Relaxed structures: Ir(111) on SrMoO4(112) (scheelite structure)

The metal film is strained to fit the substrate, and the learned potential PET-MAD placed it. DFT then relaxed the substrate's upper half and the film's two nearest planes, with the rest of the film rigid.

The substrate's slab alone (12 Mo, 48 O and 12 Sr atoms), relaxed in r2SCAN+rVV10:
72
Lattice="0 7.0613 0 -15.2301 0 0 0 0 29.0753" pbc="T T F"
O -9.287 6.29 5.5
O -1.672 6.29 5.5
O -8.986 2.441 6.338
O -1.371 2.441 6.338
O -14.765 4.608 6.568
O -7.15 4.608 6.568
O -13.71 1.98 6.823
O -6.095 1.98 6.823
Sr -11.322 2.868 7.239
Sr -3.707 2.868 7.239
Mo -15.159 3.004 7.159
Mo -7.544 3.004 7.159
Mo -9.571 6.493 7.163
Mo -1.956 6.493 7.163
O -11.066 0.44 7.301
O -3.451 0.44 7.301
Sr -13.449 6.58 7.258
Sr -5.834 6.58 7.258
O -10.024 4.9 7.852
O -2.409 4.9 7.852
O -8.104 0.089 7.988
O -0.489 0.089 7.988
O -12.916 4.401 8.649
O -5.301 4.401 8.649
O -7.912 3.024 8.914
O -0.297 3.024 8.914
O -12.864 0.282 9.538
O -5.249 0.282 9.538
O -11.057 2.499 9.691
O -3.442 2.499 9.691
O -9.989 6.943 10.152
O -2.374 6.943 10.152
Mo -11.423 0.902 10.372
Sr -7.615 0.902 10.372
Mo -3.808 0.902 10.372
Sr 0 0.902 10.372
Mo -13.326 4.433 10.372
Sr -9.519 4.433 10.372
Mo -5.711 4.433 10.372
Sr -1.904 4.433 10.372
O -14.746 5.461 10.598
O -7.131 5.461 10.598
O -13.69 2.84 11.068
O -6.075 2.84 11.068
O -11.883 5.052 11.204
O -4.268 5.052 11.204
O -9.222 2.312 11.831
O -1.607 2.312 11.831
O -11.832 0.934 12.095
O -4.216 0.934 12.095
O -9.023 5.247 12.756
O -1.408 5.247 12.756
O -14.721 0.436 12.895
O -7.106 0.436 12.895
Sr -13.424 2.469 13.512
Sr -5.809 2.469 13.512
O -13.678 4.898 13.453
O -6.063 4.898 13.453
Sr -11.295 5.816 13.484
Sr -3.68 5.816 13.484
Mo -9.588 2.331 13.586
Mo -1.973 2.331 13.586
Mo -15.174 5.904 13.585
Mo -7.559 5.904 13.585
O -11.037 3.356 13.923
O -3.421 3.356 13.923
O -9.982 0.728 14.176
O -2.367 0.728 14.176
O -8.147 2.893 14.406
O -0.532 2.893 14.406
O -7.85 6.108 15.246
O -0.235 6.108 15.246

The strained film alone (68 Ir atoms), relaxed in r2SCAN+rVV10:
68
Lattice="0 7.0613 0 -15.2301 0 0 0 0 29.0753" pbc="T T F"
Ir -5.303 0.134 17.568
Ir -7.99 0.549 17.568
Ir -10.678 0.965 17.568
Ir -13.366 1.38 17.568
Ir -0.823 1.795 17.568
Ir -3.511 2.211 17.568
Ir -6.199 2.626 17.568
Ir -8.886 3.041 17.568
Ir -11.574 3.457 17.568
Ir -14.262 3.872 17.568
Ir -1.719 4.288 17.568
Ir -4.407 4.703 17.568
Ir -7.095 5.118 17.568
Ir -9.782 5.534 17.568
Ir -12.47 5.949 17.568
Ir -15.158 6.364 17.568
Ir -2.615 6.78 17.568
Ir -9.46 0.002 19.748
Ir -12.147 0.417 19.748
Ir -14.835 0.833 19.748
Ir -2.293 1.248 19.748
Ir -4.98 1.663 19.748
Ir -7.668 2.079 19.748
Ir -10.356 2.494 19.748
Ir -13.043 2.909 19.748
Ir -0.501 3.325 19.748
Ir -3.188 3.74 19.748
Ir -5.876 4.156 19.748
Ir -8.564 4.571 19.748
Ir -11.251 4.986 19.748
Ir -13.939 5.402 19.748
Ir -1.397 5.817 19.748
Ir -4.084 6.232 19.748
Ir -6.772 6.648 19.748
Ir -1.079 0.28 21.927
Ir -3.767 0.695 21.927
Ir -6.455 1.111 21.927
Ir -9.142 1.526 21.927
Ir -11.83 1.941 21.927
Ir -14.518 2.357 21.927
Ir -1.975 2.772 21.927
Ir -4.663 3.188 21.927
Ir -7.351 3.603 21.927
Ir -10.038 4.018 21.927
Ir -12.726 4.434 21.927
Ir -0.183 4.849 21.927
Ir -2.871 5.264 21.927
Ir -5.559 5.68 21.927
Ir -8.246 6.095 21.927
Ir -10.934 6.511 21.927
Ir -13.622 6.926 21.927
Ir -5.26 0.142 24.14
Ir -7.948 0.557 24.14
Ir -10.636 0.972 24.14
Ir -13.323 1.388 24.14
Ir -0.781 1.803 24.14
Ir -3.468 2.218 24.14
Ir -6.156 2.634 24.14
Ir -8.844 3.049 24.14
Ir -11.531 3.464 24.14
Ir -14.219 3.88 24.14
Ir -1.677 4.295 24.14
Ir -4.364 4.711 24.14
Ir -7.052 5.126 24.14
Ir -9.74 5.541 24.14
Ir -12.427 5.957 24.14
Ir -15.115 6.372 24.14
Ir -2.573 6.787 24.14
